Relaxed structures from a DFT study of these cases:
- solid Ti(C12H24N3)2Cl2 (C12H24N3 has SMILES CC(C)N=C([N-]C(C)C)N1CCCCC1); molecular crystal, 2 formula units per primitive cell
- gaseous Ti(C12H24N3)2Cl2 (C12H24N3 has SMILES CC(C)N=C([N-]C(C)C)N1CCCCC1); 2 formula units per primitive cell

They can include metastable forms, forms that only their symmetry keeps from distorting, and reference structures, such as a clean host or a free molecule. Many lattices were held, and may come from another functional.

The crystal (Ti(C12H24N3)2Cl2), relaxed in rev-vdW-DF2 with the lattice free:
{"group": "P-1", "cell": {"a": 8.191, "b": 13.318, "c": 13.453, "alpha": 86.29, "beta": 75.79, "gamma": 82.01}, "sites": [["C", "2i", 0.0111, 0.3248, 0.7927], ["C", "2i", 0.0156, 0.5737, 0.1554], ["C", "2i", 0.0256, 0.0365, 0.8238], ["C", "2i", 0.0743, 0.1794, 0.5315], ["C", "2i", 0.0992, 0.3984, 0.2172], ["C", "2i", 0.1559, 0.9908, 0.1495], ["C", "2i", 0.1598, 0.7109, 0.2045], ["C", "2i", 0.1795, 0.5592, 0.6617], ["C", "2i", 0.2131, 0.1864, 0.4323], ["C", "2i", 0.2164, 0.5914, 0.5477], ["C", "2i", 0.224, 0.0778, 0.2878], ["C", "2i", 0.2255, 0.0015, 0.0338], ["C", "2i", 0.268, 0.2928, 0.4139], ["C", "2i", 0.2742, 0.6283, 0.2484], ["C", "2i", 0.2959, 0.5286, 0.1934], ["C", "2i", 0.3017, 0.3615, 0.9939], ["C", "2i", 0.3421, 0.5495, 0.7006], ["C", "2i", 0.3551, 0.3224, 0.0925], ["C", "2i", 0.3611, 0.9569, 0.4041], ["C", "2i", 0.4066, 0.8415, 0.3977], ["C", "2i", 0.4311, 0.1866, 0.6851], ["C", "2i", 0.4493, 0.1389, 0.7889], ["C", "2i", 0.463, 0.2192, 0.0777], ["C", "2i", 0.4982, 0.9754, 0.2202], ["Cl", "2i", 0.0638, 0.7691, 0.9216], ["Cl", "2i", 0.2413, 0.8255, 0.673], ["H", "2i", 0.0301, 0.1059, 0.8628], ["H", "2i", 0.043, 0.7732, 0.477], ["H", "2i", 0.0454, 0.1008, 0.5489], ["H", "2i", 0.0709, 0.049, 0.7403], ["H", "2i", 0.0737, 0.5852, 0.0723], ["H", "2i", 0.0832, 0.3331, 0.7121], ["H", "2i", 0.088, 0.2687, 0.8318], ["H", "2i", 0.1033, 0.592, 0.5171], ["H", "2i", 0.1045, 0.4565, 0.8389], ["H", "2i", 0.1122, 0.9747, 0.8484], ["H", "2i", 0.1132, 0.2059, 0.597], ["H", "2i", 0.1335, 0.4843, 0.6683], ["H", "2i", 0.1404, 0.781, 0.2474], ["H", "2i", 0.1546, 0.067, 0.0024], ["H", "2i", 0.1609, 0.3503, 0.4065], ["H", "2i", 0.2134, 0.9328, 0.9962], ["H", "2i", 0.2185, 0.6149, 0.331], ["H", "2i", 0.2189, 0.3111, 0.9747], ["H", "2i", 0.2222, 0.7296, 0.1239], ["H", "2i", 0.232, 0.4387, 0.0019], ["H", "2i", 0.2356, 0.9282, 0.1794], ["H", "2i", 0.2403, 0.9758, 0.4608], ["H", "2i", 0.2568, 0.6676, 0.5364], ["H", "2i", 0.3, 0.8091, 0.3802], ["H", "2i", 0.3166, 0.312, 0.479], ["H", "2i", 0.3183, 0.5271, 0.7827], ["H", "2i", 0.3187, 0.5372, 0.5035], ["H", "2i", 0.3238, 0.158, 0.6642], ["H", "2i", 0.3271, 0.1342, 0.4393], ["H", "2i", 0.329, 0.1523, 0.8479], ["H", "2i", 0.3606, 0.0125, 0.0148], ["H", "2i", 0.3665, 0.5387, 0.1121], ["H", "2i", 0.369, 0.4685, 0.2303], ["H", "2i", 0.3699, 0.2956, 0.3436], ["H", "2i", 0.3913, 0.163, 0.0573], ["H", "2i", 0.392, 0.623, 0.6909], ["H", "2i", 0.3969, 0.9889, 0.7634], ["H", "2i", 0.3999, 0.2699, 0.6893], ["H", "2i", 0.4007, 0.6519, 0.2415], ["H", "2i", 0.4149, 0.3634, 0.9297], ["H", "2i", 0.4195, 0.8107, 0.4737], ["H", "2i", 0.4218, 0.775, 0.984], ["H", "2i", 0.437, 0.3749, 0.1098], ["H", "2i", 0.4394, 0.4923, 0.657], ["H", "2i", 0.4549, 0.8265, 0.1842], ["H", "2i", 0.4623, 0.9885, 0.4295], ["H", "2i", 0.4736, 0.0109, 0.1486], ["H", "2i", 0.496, 0.8074, 0.8519], ["N", "2i", 0.0466, 0.63, 0.7235], ["N", "2i", 0.1294, 0.4983, 0.199], ["N", "2i", 0.1513, 0.1559, 0.347], ["N", "2i", 0.1618, 0.0831, 0.2021], ["N", "2i", 0.2082, 0.3169, 0.1803], ["N", "2i", 0.3464, 0.0005, 0.3037], ["Ti", "2i", 0.0198, 0.22, 0.233]]}

A free molecule (24 C, 2 Cl, 48 H, 6 N and 1 Ti atoms), relaxed in rev-vdW-DF2:
81
pbc="F F F"
H -4.431 0.334 -1.007
H -4.813 1.087 -2.584
H -3.779 1.942 -1.402
H -1.84 2.097 -3.204
H -1.418 0.625 -4.122
H -3.024 1.368 -4.324
H -0.587 -3.585 2.669
H -2.13 -2.984 2
H -1.071 -1.88 2.893
H 1.661 -1.788 0.251
H 1.602 -2.924 1.633
H 1.227 -1.195 1.875
H 1.293 -0.914 -2.177
H 2.045 0.182 -3.372
H 0.373 0.475 -2.806
H 1.061 2.884 -2.097
H 2.713 2.541 -2.7
H 2.463 3.104 -1.026
H -0.172 3.825 2.894
H -0.413 3.268 4.576
H -1.577 2.818 3.294
H -1.263 0.294 3.791
H -0.209 0.807 5.14
H 0.4 -0.354 3.932
H -0.62 -3.252 -3.066
H -1.137 -1.592 -3.434
H -2.789 -3.307 -0.01
H -1.691 -4.371 -0.935
H 3.198 3.787 1.078
H 1.815 3.601 2.173
H 4.314 1.621 0.186
H 3.583 0.09 0.763
H -3.403 -2.391 -4.05
H -2.198 -3.359 -4.924
H -4.014 -5.035 -1.365
H -4.45 -3.377 -1.844
H 3.318 2.744 3.967
H 3.948 4.29 3.358
H 4.385 0.507 3.049
H 5.751 0.626 1.913
H -2.423 -5.202 -3.275
H -4.033 -4.783 -3.884
H 5.592 3.108 1.926
H 5.767 2.524 3.589
H -3.133 -0.668 -2.867
H -0.375 -3.197 0.203
H 2.922 0.638 -1.139
H 1.343 1.872 3.518
Cl -1.317 3.036 -0.639
Cl -2.87 0.981 1.633
N -1.916 -2.382 -1.661
N 2.604 1.801 1.445
N -1.771 0.01 -1.434
N -1.016 -1.205 0.259
N 1.059 0.867 -0.191
N 0.26 1.389 1.803
C -4.029 0.957 -1.821
C -2.232 1.145 -3.592
C -1.079 -2.724 2.19
C 1.127 -2.04 1.179
C 1.372 0.136 -2.502
C 2.045 2.474 -1.826
C -0.513 2.983 3.516
C -0.228 0.539 4.071
C -1.491 -2.558 -3.049
C -2.462 -3.575 -1.023
C 2.792 3.176 1.915
C 3.833 1.119 1.054
C -2.604 -3.142 -3.922
C -3.632 -4.119 -1.847
C 3.77 3.236 3.088
C 4.814 1.114 2.231
C -3.19 -4.405 -3.284
C 5.084 2.537 2.726
C -2.797 0.296 -2.451
C -0.351 -2.338 0.897
C 1.911 1.014 -1.374
C 0.29 1.709 3.23
C -1.565 -1.241 -0.952
C 1.355 1.366 1.014
Ti -1.036 0.941 0.259

A free molecule (24 C, 2 Cl, 48 H, 6 N and 1 Ti atoms), relaxed in rev-vdW-DF2:
81
pbc="F F F"
H 3.288 -2.06 2.637
H 1.945 -3.205 2.864
H 2.802 -2.545 4.288
H 2.894 0.466 3.254
H 1.357 0.933 4.034
H 2.529 -0.09 4.911
H -1.427 -3.84 -0.381
H -0.816 -3.015 -1.823
H -2.578 -3.241 -1.613
H -2.049 0.431 -0.944
H -2.95 -0.76 -1.923
H -1.191 -0.546 -2.167
H -1.515 1.554 0.751
H -1.057 2.992 1.706
H -0.339 1.398 2.084
H 2.479 3.253 0.438
H 1.981 2.366 1.886
H 1.268 3.971 1.542
H 3.973 -0.091 -2.543
H 3.978 -1.231 -3.921
H 3.684 -1.824 -2.26
H 1.387 -2.85 -3.022
H 1.804 -2.323 -4.677
H 0.251 -1.829 -3.947
H -1.8 -3.521 3.37
H -1.902 -3.409 1.603
H -1.036 0.086 3.726
H -1.32 -1.392 4.688
H 0.877 1.639 -4.712
H -0.307 0.662 -3.798
H 2.324 3.229 -3.342
H 2.029 3.338 -1.596
H -4.033 -2.135 1.775
H -4.166 -3.622 2.736
H -3.299 0.073 4.822
H -3.426 0.126 3.047
H -1.648 2.7 -3.322
H -1.39 2.538 -5.076
H -0.152 4.466 -2.001
H 1.12 5.319 -2.901
H -3.705 -2.376 4.823
H -5.032 -1.569 3.971
H 0.475 4.175 -4.998
H -0.973 4.914 -4.296
H 0.637 -1.454 4.04
H -2.555 -1.665 0.33
H 0.104 3.031 -0.463
H 1.9 0.041 -3.902
Cl 3.665 -0.18 0.644
Cl 2.122 -3.044 -0.331
N -1.4 -1.624 2.577
N 0.857 1.926 -2.607
N 0.835 -0.856 2.04
N -0.486 -1.403 0.357
N 0.965 1.135 -0.331
N 1.331 -0.351 -1.923
C 2.43 -2.308 3.278
C 2.092 0.119 3.922
C -1.634 -3.023 -1.088
C -1.993 -0.562 -1.415
C -0.682 2.052 1.27
C 1.62 3.031 1.087
C 3.499 -0.995 -2.957
C 1.316 -2.018 -3.738
C -2.148 -2.879 2.531
C -1.636 -0.832 3.781
C 0.162 1.653 -3.861
C 1.528 3.224 -2.564
C -3.653 -2.648 2.676
C -3.128 -0.509 3.901
C -0.883 2.743 -4.118
C 0.557 4.373 -2.844
C -3.955 -1.797 3.914
C -0.221 4.124 -4.14
C 1.439 -1.14 3.352
C -1.712 -1.661 -0.384
C 0.482 2.346 0.318
C 1.996 -0.773 -3.166
C -0.386 -1.32 1.682
C 1.056 0.946 -1.646
Ti 1.542 -0.859 0.083
